Relaxed surfaces of ScMgAl2 (P42/mmc)

Miller indices refer to the conventional cell with roughly a = 4.2 Å, c = 8.4 Å. A slab's termination, or an adsorbate's site, needn't be the most stable one. Unless it was free, the lattice is the bulk crystal's, which may come from another functional.

A (001) slab (8 Al, 4 Mg and 4 Sc atoms), relaxed in r2SCAN+rVV10 with the first 8 atoms held:
16
Lattice="4.1924 0 0 0 4.1924 0 0 0 29.6717" pbc="T T F"
Al 0 0 11.67
Sc 2.096 2.096 11.67
Mg 2.096 0 13.781
Al 0 2.096 13.781
Al 0 0 15.891
Sc 2.096 2.096 15.891
Al 2.096 0 18.001
Mg 0 2.096 18.001
Sc 2.096 2.096 7.344
Al 0 0 7.518
Al 2.096 0 9.485
Mg 0 2.096 9.518
Sc 2.096 2.096 20.095
Al 0 0 20.184
Al 0 2.096 22.023
Mg 2.096 0 22.361

A (112) slab (20 Al, 10 Mg and 10 Sc atoms), relaxed in r2SCAN+rVV10:
40
Lattice="5.9289 0 0 0 10.3151 0 0 0 24.6034" pbc="T T F"
Mg 1.449 4.334 7.232
Mg 1.515 9.492 7.232
Al 0.069 1.801 7.454
Sc 3.026 1.778 7.504
Al 4.519 4.38 7.475
Sc 5.867 6.936 7.504
Al 2.896 6.958 7.454
Al 4.374 9.538 7.475
Al 1.478 2.602 9.849
Al 1.486 7.76 9.849
Al 2.982 0.001 9.854
Mg 4.486 2.595 9.895
Sc 2.939 5.148 9.859
Al 5.912 5.158 9.854
Mg 4.407 7.753 9.895
Sc 0.026 10.305 9.859
Mg 1.482 0.898 12.302
Al 4.447 0.898 12.302
Sc 0.031 3.477 12.302
Al 2.981 3.477 12.302
Mg 1.482 6.055 12.302
Al 4.447 6.055 12.302
Sc 2.933 8.634 12.302
Al 5.912 8.634 12.302
Sc 2.939 1.805 14.745
Al 5.912 1.795 14.749
Mg 4.486 4.358 14.708
Sc 0.026 6.963 14.745
Al 2.982 6.952 14.749
Mg 4.407 9.516 14.708
Al 1.478 4.351 14.754
Al 1.486 9.508 14.754
Sc 5.867 0.017 17.099
Al 4.519 2.573 17.129
Al 0.069 5.152 17.15
Sc 3.026 5.175 17.099
Al 4.374 7.73 17.129
Al 2.896 10.31 17.15
Mg 1.449 2.619 17.372
Mg 1.515 7.777 17.372

A (113) slab (48 Al, 24 Mg and 24 Sc atoms), relaxed in r2SCAN+rVV10:
96
Lattice="5.9289 0 0 0 24.5228 0 0 0 27.1447" pbc="T T F"
Mg 4.382 1.634 7.482
Al 1.516 2.139 7.604
Al 0.036 4.42 7.962
Sc 3.05 4.387 8.017
Sc 5.843 16.445 8.046
Al 2.884 16.757 8.024
Mg 4.565 6.942 8.261
Mg 1.405 19.138 8.315
Al 1.486 6.955 8.478
Al 4.344 19.113 8.545
Sc 0.119 9.443 9.018
Al 3.081 9.482 8.985
Sc 2.994 21.643 9.046
Al 0.028 21.7 9.045
Mg 1.438 24.225 9.132
Mg 4.468 11.999 9.233
Al 1.594 11.979 9.508
Al 4.446 24.14 9.546
Sc 2.95 14.541 9.932
Al 2.95 2.198 10.018
Sc 5.897 2.197 10.032
Al 5.915 14.464 10.057
Mg 1.499 4.732 10.514
Al 4.497 4.749 10.503
Al 1.462 17.016 10.501
Mg 4.413 16.999 10.557
Al 0.061 7.245 10.977
Sc 3.04 7.233 10.978
Al 2.939 19.493 11.03
Sc 5.915 19.512 11.059
Mg 1.559 9.778 11.527
Al 4.488 9.789 11.477
Al 1.459 22.042 11.528
Mg 4.433 22.026 11.573
Sc 2.912 0.04 12.009
Al 5.901 0.013 11.979
Al 2.978 12.316 11.97
Sc 5.928 12.282 12.015
Al 1.489 2.595 12.561
Mg 4.445 2.569 12.571
Mg 1.47 14.831 12.551
Al 4.43 14.831 12.552
Sc 0.006 5.109 13.058
Al 2.987 5.11 13.056
Sc 2.911 17.365 13.097
Al 5.894 17.364 13.08
Al 1.526 7.635 13.544
Mg 4.48 7.645 13.544
Mg 1.449 19.899 13.601
Al 4.403 19.909 13.601
Sc 3.018 10.179 14.048
Al 0.035 10.18 14.065
Al 2.942 22.434 14.089
Sc 5.923 22.435 14.087
Al 4.44 0.426 14.584
Mg 1.484 0.452 14.574
Al 1.498 12.713 14.593
Mg 4.459 12.713 14.593
Sc 3.017 2.981 15.135
Sc 0.001 15.262 15.13
Al 0.028 3.008 15.166
Al 2.951 15.228 15.175
Mg 1.496 5.518 15.572
Al 4.47 5.502 15.617
Mg 4.37 17.765 15.617
Al 1.441 17.755 15.668
Sc 0.014 8.032 16.086
Al 2.99 8.051 16.115
Sc 2.889 20.311 16.166
Al 5.867 20.299 16.168
Mg 1.515 10.545 16.588
Al 4.467 10.528 16.644
Al 1.432 22.795 16.642
Mg 4.43 22.812 16.63
Sc 0.032 0.824 17.112
Al 2.979 0.823 17.127
Al 0.014 13.08 17.088
Sc 2.979 13.003 17.213
Al 1.483 3.404 17.599
Al 4.335 15.565 17.637
Mg 1.461 15.545 17.912
Mg 4.49 3.319 18.013
Al 5.901 5.844 18.1
Sc 2.935 5.901 18.099
Sc 5.81 18.101 18.126
Al 2.848 18.062 18.16
Al 1.585 8.431 18.6
Al 4.443 20.589 18.667
Mg 4.523 8.406 18.829
Mg 1.364 20.602 18.884
Al 3.045 10.787 19.12
Sc 0.086 11.099 19.099
Sc 2.879 23.156 19.127
Al 5.893 23.124 19.183
Al 4.413 0.882 19.54
Mg 1.547 1.387 19.663

A (116) slab (36 Al, 18 Mg and 18 Sc atoms), relaxed in r2SCAN+rVV10:
72
Lattice="5.9289 0 0 0 19.688 0 0 0 25.0677" pbc="T T F"
Mg 4.432 5.618 7.393
Mg 4.462 15.462 7.393
Sc 2.961 0.736 7.451
Sc 0.004 10.58 7.451
Al 5.914 0.975 7.561
Al 2.98 10.819 7.561
Al 1.547 6.029 7.669
Al 1.418 15.873 7.669
Mg 1.464 3.243 8.392
Mg 1.5 13.087 8.392
Al 4.43 3.041 8.735
Sc 3.086 8.138 8.659
Al 4.463 12.885 8.735
Sc 5.807 17.983 8.659
Al 0.078 8.043 8.76
Al 2.886 17.887 8.76
Al 1.407 0.492 9.948
Al 1.557 10.336 9.948
Mg 4.37 0.449 10.018
Al 2.974 5.369 9.972
Sc 5.914 5.358 9.999
Mg 4.524 10.293 10.018
Sc 2.979 15.202 9.999
Al 5.919 15.213 9.972
Sc 2.877 2.713 11.247
Al 5.866 2.696 11.198
Mg 1.542 7.632 11.242
Al 3.027 12.54 11.198
Sc 0.088 12.557 11.247
Mg 1.423 17.476 11.242
Al 4.5 7.626 11.27
Al 4.394 17.471 11.27
Al 2.907 0.036 12.534
Sc 5.887 0.036 12.534
Al 1.482 4.958 12.534
Mg 4.447 4.958 12.534
Al 0.057 9.88 12.534
Sc 3.006 9.88 12.534
Al 1.482 14.802 12.534
Mg 4.447 14.802 12.534
Mg 1.423 2.284 13.825
Al 4.394 2.29 13.798
Sc 0.088 7.203 13.821
Mg 1.542 12.128 13.825
Al 4.5 12.134 13.798
Sc 2.877 17.047 13.821
Al 3.027 7.22 13.87
Al 5.866 17.064 13.87
Mg 4.524 9.467 15.05
Mg 4.37 19.311 15.05
Al 5.919 4.547 15.096
Sc 2.979 4.558 15.069
Al 1.557 9.425 15.12
Al 2.974 14.391 15.096
Sc 5.914 14.402 15.069
Al 1.407 19.269 15.12
Al 2.886 1.873 16.308
Al 4.463 6.875 16.332
Al 0.078 11.717 16.308
Al 4.43 16.719 16.332
Sc 5.807 1.778 16.409
Sc 3.086 11.622 16.409
Mg 1.5 6.673 16.676
Mg 1.464 16.517 16.676
Al 1.418 3.887 17.399
Al 1.547 13.731 17.399
Al 2.98 8.941 17.507
Al 5.914 18.785 17.507
Sc 0.004 9.18 17.617
Sc 2.961 19.024 17.617
Mg 4.462 4.298 17.675
Mg 4.432 14.142 17.675
